Relaxed structures from a DFT study of Y on Ir's site at the 1/2⟨110⟩ 60° dislocation in Ir (Fm-3m)

They can include metastable forms and reference structures, such as a clean host or a free molecule. Learned potentials proposed many of the starting structures, and made any amorphous part.

The defect in the dipole's cell (Ir629Y), relaxed in PBEsol with the first 426 atoms held:
630
Lattice="41.2196 0 -0.6772 1.2199 26.5685 0.7014 0 0 8.1259" pbc="T T T"
Ir 24.336 1.26 -0.314
Ir 26.027 3.374 -0.24
Ir 32.51 5.323 -0.163
Ir 27.737 5.492 -0.171
Ir 22.82 5.698 -0.175
Ir 40.429 3.069 -0.131
Ir 37.247 5.254 -0.142
Ir 34.148 7.5 -0.118
Ir 38.822 7.468 -0.115
Ir 29.502 7.641 -0.119
Ir 24.94 7.872 -0.109
Ir 20.484 8.04 -0.073
Ir 35.735 9.694 -0.085
Ir 40.367 9.702 -0.11
Ir 31.114 9.81 -0.072
Ir 26.536 10.019 -0.053
Ir 16.011 7.983 0.024
Ir 21.998 10.23 -0.01
Ir 28.119 12.183 -0.007
Ir 23.564 12.403 0.025
Ir 17.475 10.246 0.074
Ir 19.005 12.484 0.07
Ir 25.146 14.57 0.064
Ir 15.953 14.682 0.139
Ir 20.551 14.695 0.09
Ir 22.118 16.889 0.12
Ir 12.946 10.178 0.213
Ir 14.444 12.432 0.158
Ir 11.351 14.57 0.23
Ir 23.715 19.074 0.159
Ir 11.497 7.925 0.259
Ir 9.859 12.287 0.304
Ir 23.893 25.694 0.313
Ir 8.376 9.992 0.387
Ir 5.27 12.09 0.448
Ir 6.76 14.384 0.36
Ir 2.274 7.549 0.544
Ir 6.922 7.704 0.468
Ir 3.773 9.811 0.503
Ir 2.463 0.949 0.604
Ir 3.997 3.19 0.607
Ir 0.762 5.301 0.563
Ir 5.506 5.436 0.586
Ir 0.671 11.952 0.553
Ir 7.292 1.122 0.678
Ir 8.803 3.365 0.669
Ir 10.305 5.602 0.677
Ir 12.145 1.304 0.775
Ir 17.028 1.386 0.948
Ir 13.699 3.519 0.879
Ir 21.9 1.357 1.022
Ir 18.641 3.585 1.041
Ir 23.597 3.489 1.104
Ir 15.245 5.711 1.092
Ir 34.88 5.274 1.2
Ir 39.614 5.263 1.228
Ir 30.131 5.398 1.186
Ir 25.317 5.599 1.183
Ir 20.22 5.746 1.175
Ir 36.484 7.469 1.239
Ir 41.159 7.496 1.235
Ir 31.819 7.558 1.235
Ir 27.206 7.746 1.238
Ir 18.258 8.008 1.315
Ir 22.705 7.995 1.259
Ir 33.421 9.737 1.276
Ir 38.051 9.682 1.26
Ir 28.818 9.905 1.289
Ir 24.265 10.141 1.319
Ir 19.733 10.259 1.379
Ir 25.842 12.299 1.363
Ir 21.284 12.469 1.398
Ir 22.851 14.649 1.43
Ir 5.482 23.209 1.39
Ir 6.988 25.452 1.382
Ir 13.752 7.978 1.495
Ir 15.216 10.219 1.49
Ir 16.726 12.467 1.462
Ir 13.652 14.636 1.533
Ir 18.251 14.704 1.465
Ir 24.428 16.827 1.468
Ir 15.171 16.891 1.512
Ir 19.802 16.921 1.481
Ir 12.038 19.034 1.535
Ir 16.707 19.131 1.51
Ir 21.382 19.122 1.511
Ir 8.789 21.141 1.481
Ir 13.537 21.285 1.504
Ir 18.272 21.353 1.531
Ir 10.291 23.387 1.456
Ir 15.081 23.522 1.514
Ir 11.82 25.629 1.454
Ir 12.154 12.372 1.579
Ir 9.054 14.484 1.645
Ir 10.546 16.768 1.584
Ir 7.398 18.868 1.626
Ir 23.007 21.306 1.554
Ir 24.653 23.467 1.613
Ir 19.867 23.557 1.579
Ir 16.652 25.742 1.564
Ir 21.483 25.749 1.647
Ir 9.222 7.81 1.74
Ir 10.664 10.097 1.656
Ir 7.565 12.187 1.735
Ir 5.95 16.577 1.71
Ir 6.079 9.893 1.807
Ir 4.466 14.286 1.794
Ir 1.602 3.119 1.934
Ir 3.131 5.362 1.928
Ir 4.603 7.618 1.871
Ir 1.461 9.747 1.895
Ir 2.972 12.011 1.86
Ir 4.875 1.031 1.997
Ir 6.399 3.274 1.99
Ir 7.892 5.521 1.958
Ir 9.719 1.218 2.072
Ir 11.224 3.461 2.081
Ir 14.583 1.353 2.225
Ir 19.468 1.397 2.347
Ir 16.165 3.555 2.34
Ir 12.782 5.647 2.277
Ir 24.336 1.26 2.395
Ir 21.138 3.581 2.435
Ir 26.027 3.374 2.469
Ir 32.51 5.323 2.546
Ir 27.737 5.492 2.538
Ir 17.706 5.741 2.507
Ir 22.82 5.698 2.534
Ir 40.429 3.069 2.577
Ir 37.247 5.254 2.567
Ir 34.148 7.5 2.59
Ir 38.822 7.468 2.594
Ir 29.502 7.641 2.589
Ir 24.94 7.872 2.6
Ir 20.484 8.04 2.636
Ir 35.735 9.694 2.624
Ir 40.367 9.702 2.598
Ir 31.114 9.81 2.636
Ir 16.011 7.983 2.732
Ir 26.536 10.019 2.656
Ir 21.998 10.23 2.698
Ir 28.119 12.183 2.702
Ir 23.564 12.403 2.733
Ir 4.559 25.355 2.693
Ir 17.475 10.246 2.783
Ir 19.005 12.484 2.778
Ir 25.146 14.57 2.772
Ir 15.953 14.682 2.848
Ir 20.551 14.695 2.799
Ir 17.486 16.921 2.847
Ir 22.118 16.889 2.828
Ir 6.395 21.055 2.807
Ir 11.166 21.22 2.848
Ir 7.888 23.301 2.78
Ir 12.688 23.464 2.837
Ir 9.407 25.544 2.772
Ir 12.946 10.178 2.922
Ir 14.444 12.432 2.867
Ir 11.351 14.57 2.938
Ir 12.857 16.839 2.896
Ir 9.711 18.96 2.923
Ir 14.371 19.093 2.871
Ir 19.045 19.142 2.863
Ir 23.715 19.074 2.867
Ir 15.905 21.333 2.87
Ir 20.639 21.343 2.898
Ir 17.475 23.554 2.904
Ir 14.233 25.7 2.857
Ir 11.497 7.925 2.968
Ir 9.859 12.287 3.013
Ir 8.244 16.68 2.993
Ir 22.258 23.529 2.953
Ir 23.893 25.694 3.022
Ir 19.07 25.762 2.969
Ir 8.376 9.992 3.096
Ir 6.76 14.384 3.069
Ir 5.106 18.754 3.079
Ir 6.922 7.704 3.177
Ir 3.773 9.811 3.212
Ir 5.27 12.09 3.156
Ir 2.463 0.949 3.312
Ir 3.997 3.19 3.316
Ir 0.762 5.301 3.272
Ir 5.506 5.436 3.295
Ir 2.274 7.549 3.253
Ir 0.671 11.952 3.262
Ir 7.292 1.122 3.386
Ir 8.803 3.365 3.377
Ir 10.305 5.602 3.386
Ir 12.145 1.304 3.484
Ir 13.699 3.519 3.587
Ir 17.028 1.386 3.657
Ir 21.9 1.357 3.731
Ir 18.641 3.585 3.749
Ir 23.597 3.489 3.813
Ir 15.245 5.711 3.801
Ir 34.88 5.274 3.908
Ir 39.614 5.263 3.937
Ir 30.131 5.398 3.894
Ir 25.317 5.599 3.892
Ir 20.22 5.746 3.883
Ir 36.484 7.469 3.947
Ir 41.159 7.496 3.944
Ir 31.819 7.558 3.943
Ir 27.206 7.746 3.947
Ir 18.258 8.008 4.023
Ir 22.705 7.995 3.968
Ir 33.421 9.737 3.985
Ir 38.051 9.682 3.968
Ir 28.818 9.905 3.998
Ir 24.265 10.141 4.028
Ir 19.733 10.259 4.088
Ir 25.842 12.299 4.071
Ir 21.284 12.469 4.106
Ir 22.851 14.649 4.139
Ir 5.482 23.209 4.098
Ir 6.988 25.452 4.091
Ir 13.752 7.978 4.203
Ir 15.216 10.219 4.199
Ir 16.726 12.467 4.17
Ir 13.652 14.636 4.241
Ir 18.251 14.704 4.174
Ir 24.428 16.827 4.177
Ir 15.171 16.891 4.221
Ir 19.802 16.921 4.19
Ir 12.038 19.034 4.244
Ir 16.707 19.132 4.218
Ir 21.382 19.122 4.219
Ir 8.789 21.141 4.19
Ir 13.537 21.285 4.213
Ir 18.272 21.353 4.239
Ir 10.291 23.387 4.164
Ir 15.081 23.522 4.222
Ir 11.82 25.629 4.163
Ir 12.154 12.372 4.288
Ir 10.546 16.768 4.292
Ir 7.398 18.868 4.335
Ir 23.007 21.306 4.263
Ir 24.653 23.467 4.322
Ir 19.867 23.557 4.287
Ir 16.652 25.742 4.273
Ir 9.222 7.81 4.449
Ir 10.664 10.097 4.365
Ir 7.565 12.187 4.444
Ir 9.054 14.484 4.353
Ir 5.95 16.577 4.419
Ir 21.483 25.749 4.355
Ir 6.079 9.893 4.516
Ir 4.466 14.286 4.503
Ir 1.602 3.119 4.642
Ir 3.131 5.362 4.637
Ir 4.603 7.618 4.579
Ir 1.461 9.747 4.604
Ir 2.972 12.011 4.569
Ir 4.875 1.031 4.705
Ir 6.399 3.274 4.699
Ir 7.892 5.521 4.667
Ir 9.719 1.218 4.78
Ir 11.224 3.461 4.79
Ir 14.583 1.353 4.933
Ir 16.165 3.555 5.048
Ir 12.782 5.647 4.985
Ir 24.336 1.26 5.103
Ir 19.468 1.397 5.056
Ir 21.138 3.581 5.144
Ir 26.027 3.374 5.178
Ir 27.737 5.492 5.246
Ir 17.706 5.741 5.216
Ir 22.82 5.698 5.243
Ir 40.429 3.069 5.286
Ir 32.51 5.323 5.254
Ir 37.247 5.254 5.275
Ir 34.148 7.5 5.299
Ir 38.822 7.468 5.302
Ir 29.502 7.641 5.298
Ir 24.94 7.872 5.308
Ir 20.484 8.04 5.344
Ir 35.735 9.694 5.333
Ir 40.367 9.702 5.307
Ir 31.114 9.81 5.345
Ir 16.011 7.983 5.441
Ir 26.536 10.019 5.365
Ir 21.998 10.23 5.407
Ir 28.119 12.183 5.411
Ir 23.564 12.403 5.442
Ir 4.559 25.355 5.402
Ir 17.475 10.246 5.492
Ir 19.005 12.484 5.487
Ir 25.146 14.57 5.481
Ir 20.551 14.695 5.508
Ir 22.118 16.889 5.537
Ir 6.395 21.055 5.516
Ir 7.888 23.301 5.489
Ir 12.688 23.464 5.546
Ir 9.407 25.544 5.481
Ir 12.946 10.178 5.63
Ir 14.444 12.432 5.576
Ir 11.351 14.57 5.647
Ir 15.953 14.682 5.556
Ir 12.857 16.839 5.605
Ir 17.486 16.921 5.556
Ir 9.711 18.96 5.631
Ir 14.371 19.093 5.58
Ir 19.045 19.142 5.572
Ir 23.715 19.074 5.576
Ir 11.166 21.22 5.557
Ir 15.905 21.333 5.579
Ir 20.639 21.343 5.607
Ir 17.475 23.554 5.613
Ir 14.233 25.7 5.565
Ir 11.497 7.925 5.676
Ir 9.859 12.287 5.722
Ir 8.244 16.68 5.702
Ir 22.258 23.529 5.662
Ir 23.893 25.694 5.73
Ir 19.07 25.762 5.678
Ir 8.376 9.992 5.804
Ir 6.76 14.384 5.778
Ir 5.106 18.754 5.788
Ir 6.922 7.704 5.885
Ir 3.773 9.811 5.921
Ir 5.27 12.09 5.865
Ir 2.463 0.949 6.021
Ir 3.997 3.19 6.024
Ir 0.762 5.301 5.981
Ir 5.506 5.436 6.003
Ir 2.274 7.549 5.961
Ir 0.671 11.952 5.971
Ir 7.292 1.122 6.095
Ir 8.803 3.365 6.086
Ir 10.305 5.602 6.094
Ir 12.145 1.304 6.192
Ir 13.699 3.519 6.296
Ir 17.028 1.386 6.366
Ir 21.9 1.357 6.439
Ir 23.597 3.489 6.521
Ir 18.641 3.585 6.458
Ir 15.245 5.711 6.509
Ir 34.88 5.274 6.617
Ir 39.614 5.263 6.645
Ir 30.131 5.398 6.603
Ir 25.317 5.599 6.6
Ir 20.22 5.746 6.592
Ir 36.484 7.469 6.656
Ir 41.159 7.496 6.652
Ir 31.819 7.558 6.652
Ir 27.206 7.746 6.655
Ir 18.258 8.008 6.732
Ir 22.705 7.995 6.677
Ir 33.421 9.737 6.694
Ir 38.051 9.682 6.677
Ir 28.818 9.905 6.707
Ir 24.265 10.141 6.737
Ir 19.733 10.259 6.796
Ir 25.842 12.299 6.78
Ir 21.284 12.469 6.815
Ir 22.851 14.649 6.848
Ir 5.482 23.209 6.807
Ir 6.988 25.452 6.799
Ir 13.752 7.978 6.912
Ir 15.216 10.219 6.908
Ir 16.726 12.467 6.879
Ir 18.251 14.704 6.882
Ir 24.428 16.827 6.886
Ir 15.171 16.891 6.929
Ir 19.802 16.921 6.899
Ir 16.707 19.132 6.927
Ir 21.382 19.122 6.928
Ir 8.789 21.141 6.899
Ir 13.537 21.285 6.922
Ir 18.272 21.353 6.948
Ir 10.291 23.387 6.873
Ir 15.081 23.522 6.931
Ir 11.82 25.629 6.871
Ir 12.154 12.372 6.997
Ir 13.652 14.636 6.95
Ir 10.546 16.768 7.001
Ir 7.398 18.868 7.043
Ir 12.038 19.034 6.952
Ir 23.007 21.306 6.971
Ir 24.653 23.467 7.03
Ir 19.867 23.557 6.996
Ir 16.652 25.742 6.982
Ir 10.664 10.097 7.074
Ir 9.054 14.484 7.062
Ir 5.95 16.577 7.128
Ir 21.483 25.749 7.064
Ir 9.222 7.81 7.158
Ir 6.079 9.893 7.224
Ir 7.565 12.187 7.153
Ir 4.466 14.286 7.211
Ir 3.131 5.362 7.346
Ir 4.603 7.618 7.288
Ir 1.461 9.747 7.313
Ir 2.972 12.011 7.277
Ir 4.875 1.031 7.414
Ir 1.602 3.119 7.351
Ir 6.399 3.274 7.407
Ir 7.892 5.521 7.376
Ir 9.719 1.218 7.489
Ir 11.224 3.461 7.498
Ir 14.583 1.353 7.642
Ir 12.782 5.647 7.694
Ir 19.468 1.397 7.765
Ir 16.165 3.555 7.757
Ir 21.138 3.581 7.852
Ir 17.706 5.741 7.925
Ir 4.559 25.355 8.11
Ir 6.395 21.055 8.225
Ir 7.888 23.301 8.198
Ir 9.407 25.544 8.19
Ir 12.857 16.839 8.313
Ir 17.486 16.921 8.265
Ir 9.711 18.96 8.34
Ir 14.371 19.093 8.289
Ir 19.045 19.142 8.28
Ir 11.166 21.22 8.266
Ir 15.905 21.333 8.287
Ir 20.639 21.343 8.316
Ir 12.688 23.464 8.254
Ir 17.475 23.554 8.321
Ir 14.233 25.7 8.274
Ir 8.244 16.68 8.411
Ir 22.258 23.529 8.371
Ir 19.07 25.762 8.387
Ir 5.106 18.754 8.497
Ir 29.184 1.05 -0.291
Ir 34.019 0.857 -0.249
Ir 38.855 0.859 -0.176
Ir 35.644 3.052 -0.185
Ir 30.857 3.171 -0.221
Ir 37.294 11.892 -0.067
Ir 38.826 14.127 -0.059
Ir 40.338 16.37 -0.082
Ir 41.81 18.613 -0.074
Ir 32.69 11.982 -0.033
Ir 34.264 14.151 -0.002
Ir 29.708 14.353 0.033
Ir 35.828 16.329 0.028
Ir 31.285 16.506 0.076
Ir 26.729 16.741 0.107
Ir 37.308 18.621 0.078
Ir 32.905 18.676 0.141
Y 35.256 20.84 0.14
Ir 28.347 18.906 0.154
Ir 30.111 21.058 0.216
Ir 25.359 21.239 0.204
Ir 40.319 20.885 0.317
Ir 31.886 23.169 0.287
Ir 27.044 23.385 0.268
Ir 28.722 25.507 0.338
Ir 3.666 16.476 0.441
Ir 36.989 23.063 0.39
Ir 33.586 25.275 0.383
Ir 2.174 14.207 0.512
Ir 41.82 23.085 0.508
Ir 38.54 25.247 0.458
Ir 36.432 0.838 1.137
Ir 31.603 0.948 1.076
Ir 26.762 1.156 1.053
Ir 33.256 3.089 1.15
Ir 28.447 3.27 1.123
Ir 38.035 3.048 1.194
Ir 41.106 14.156 1.25
Ir 34.989 11.919 1.306
Ir 39.591 11.911 1.263
Ir 30.398 12.069 1.334
Ir 36.552 14.095 1.323
Ir 38.08 16.35 1.333
Ir 3.977 20.986 1.346
Ir 2.144 25.289 1.281
Ir 31.98 14.232 1.371
Ir 27.43 14.466 1.405
Ir 33.548 16.382 1.404
Ir 29.015 16.635 1.448
Ir 39.551 18.606 1.387
Ir 35.096 18.471 1.507
Ir 30.635 18.798 1.499
Ir 26.037 18.998 1.512
Ir 32.481 20.935 1.579
Ir 37.894 20.865 1.622
Ir 27.711 21.153 1.56
Ir 29.437 23.283 1.629
Ir 34.307 23.047 1.688
Ir 31.141 25.398 1.705
Ir 26.302 25.609 1.682
Ir 2.84 18.652 1.844
Ir 39.37 23.052 1.789
Ir 36.035 25.195 1.764
Ir 0.056 0.897 1.913
Ir 1.388 16.403 1.877
Ir 40.936 25.253 1.878
Ir 29.181 1.052 2.418
Ir 34.028 0.859 2.461
Ir 38.855 0.859 2.538
Ir 35.644 3.053 2.525
Ir 30.855 3.171 2.488
Ir 1.509 20.934 2.473
Ir 37.294 11.89 2.643
Ir 38.825 14.127 2.65
Ir 40.34 16.37 2.625
Ir 41.812 18.604 2.629
Ir 32.69 11.979 2.675
Ir 34.262 14.142 2.707
Ir 29.709 14.356 2.744
Ir 35.836 16.283 2.735
Ir 3.052 23.123 2.674
Ir 31.289 16.516 2.785
Ir 26.728 16.739 2.814
Ir 37.305 18.607 2.796
Ir 32.879 18.663 2.83
Ir 28.344 18.905 2.86
Ir 30.076 21.055 2.921
Ir 25.362 21.239 2.918
Ir 35.443 20.83 2.971
Ir 40.336 20.883 3.033
Ir 31.872 23.169 2.986
Ir 27.035 23.386 2.976
Ir 28.719 25.507 3.046
Ir 3.665 16.476 3.15
Ir 36.899 23.007 3.088
Ir 33.564 25.302 3.086
Ir 2.174 14.207 3.22
Ir 41.82 23.089 3.219
Ir 38.491 25.217 3.174
Ir 36.428 0.833 3.846
Ir 31.609 0.94 3.785
Ir 26.76 1.157 3.762
Ir 28.446 3.269 3.832
Ir 38.034 3.048 3.904
Ir 33.253 3.096 3.858
Ir 34.991 11.916 4.016
Ir 39.592 11.912 3.972
Ir 30.4 12.072 4.041
Ir 36.551 14.106 4.036
Ir 41.107 14.154 3.957
Ir 38.088 16.354 4.037
Ir 2.143 25.289 3.991
Ir 31.982 14.24 4.082
Ir 27.429 14.466 4.113
Ir 33.554 16.394 4.116
Ir 39.561 18.605 4.089
Ir 3.985 20.985 4.055
Ir 29.016 16.636 4.158
Ir 35.107 18.528 4.166
Ir 30.628 18.795 4.21
Ir 26.036 18.998 4.221
Ir 32.415 20.936 4.253
Ir 37.876 20.852 4.315
Ir 27.733 21.156 4.27
Ir 34.36 23.044 4.35
Ir 29.446 23.291 4.336
Ir 31.138 25.402 4.411
Ir 26.303 25.609 4.391
Ir 39.359 23.041 4.504
Ir 36.034 25.185 4.478
Ir 0.054 0.894 4.622
Ir 1.388 16.403 4.587
Ir 2.841 18.653 4.55
Ir 40.928 25.246 4.586
Ir 29.182 1.05 5.129
Ir 38.836 0.843 5.24
Ir 34.026 0.863 5.169
Ir 35.644 3.053 5.232
Ir 30.856 3.171 5.194
Ir 1.526 20.941 5.182
Ir 37.294 11.892 5.35
Ir 40.34 16.368 5.335
Ir 41.814 18.605 5.34
Ir 32.69 11.982 5.383
Ir 34.264 14.145 5.416
Ir 38.826 14.126 5.359
Ir 35.837 16.302 5.419
Ir 3.071 23.126 5.381
Ir 29.706 14.348 5.452
Ir 31.289 16.518 5.495
Ir 26.728 16.74 5.523
Ir 37.315 18.614 5.521
Ir 34.721 20.745 5.526
Ir 32.894 18.705 5.562
Ir 28.339 18.902 5.574
Ir 30.072 21.053 5.62
Ir 25.368 21.239 5.623
Ir 40.349 20.879 5.719
Ir 31.866 23.179 5.691
Ir 27.04 23.385 5.686
Ir 36.721 22.875 5.81
Ir 33.571 25.309 5.766
Ir 28.721 25.507 5.756
Ir 2.173 14.208 5.929
Ir 3.665 16.475 5.858
Ir 41.829 23.087 5.926
Ir 38.449 25.183 5.875
Ir 31.608 0.944 6.499
Ir 26.761 1.156 6.47
Ir 28.447 3.269 6.54
Ir 36.422 0.833 6.554
Ir 38.033 3.046 6.611
Ir 33.255 3.093 6.567
Ir 34.99 11.918 6.724
Ir 39.591 11.911 6.68
Ir 30.398 12.067 6.75
Ir 36.549 14.105 6.746
Ir 41.105 14.156 6.667
Ir 38.081 16.348 6.747
Ir 2.146 25.29 6.697
Ir 31.98 14.235 6.787
Ir 27.429 14.467 6.822
Ir 33.547 16.378 6.825
Ir 35.105 18.451 6.816
Ir 39.559 18.604 6.796
Ir 3.979 20.986 6.761
Ir 29.015 16.636 6.866
Ir 30.635 18.796 6.92
Ir 26.036 18.999 6.93
Ir 37.995 20.844 7.018
Ir 32.464 20.952 6.989
Ir 27.74 21.156 6.986
Ir 29.45 23.286 7.047
Ir 34.229 23.094 7.053
Ir 31.143 25.4 7.124
Ir 26.302 25.609 7.099
Ir 39.397 23.061 7.206
Ir 36.009 25.178 7.183
Ir 0.061 0.899 7.329
Ir 1.388 16.404 7.297
Ir 2.84 18.652 7.26
Ir 40.952 25.259 7.29
Ir 1.535 20.938 7.895
Ir 3.061 23.126 8.09
